Relaxed crystal structures

NaPb2O4 (R-3m), relaxed in r2SCAN:
{"group": "R-3m", "cell": {"a": 6.687, "c": 17.777}, "sites": [["Na", "6c", 0, 0, 0.3832], ["Pb", "3a", 0, 0, 0], ["Pb", "9d", 0.5, 0, 0.5], ["O", "6c", 0, 0, 0.2344], ["O", "18h", 0.1501, -0.1501, 0.1005]]}

AgPb2O4 (R-3m), relaxed in r2SCAN:
{"group": "R-3m", "cell": {"a": 6.671, "c": 17.684}, "sites": [["Ag", "6c", 0, 0, 0.3711], ["Pb", "3a", 0, 0, 0], ["Pb", "9d", 0.5, 0, 0.5], ["O", "6c", 0, 0, 0.235], ["O", "18h", 0.1508, -0.1508, 0.0999]]}

Pb2BiO6 (P-3), relaxed in r2SCAN:
{"group": "P-3", "cell": {"a": 5.633, "c": 9.739}, "sites": [["Pb", "1a", 0, 0, 0], ["Pb", "1b", 0, 0, 0.5], ["Bi", "2d", "1/3", "2/3", 0.2612], ["Pb", "2d", "1/3", "2/3", 0.7361], ["O", "6g", 0.3647, -0.007, 0.1478], ["O", "6g", 0.6593, -0.0106, 0.3805]]}

PbHgO3 (R-3), relaxed in r2SCAN:
{"group": "R-3", "cell": {"a": 5.782, "c": 15.04}, "sites": [["Hg", "6c", 0, 0, 0.3766], ["Pb", "6c", 0, 0, 0.1507], ["O", "18f", 0.3088, 0.0274, 0.2466]]}

PbO2 (P42/nmc), relaxed in r2SCAN:
{"group": "P4_2/nmc", "origin": 2, "cell": {"a": 3.724, "c": 5.647}, "sites": [["Pb", "2a", 0.75, 0.25, 0.75], ["O", "4d", 0.25, 0.25, 0.065]]}
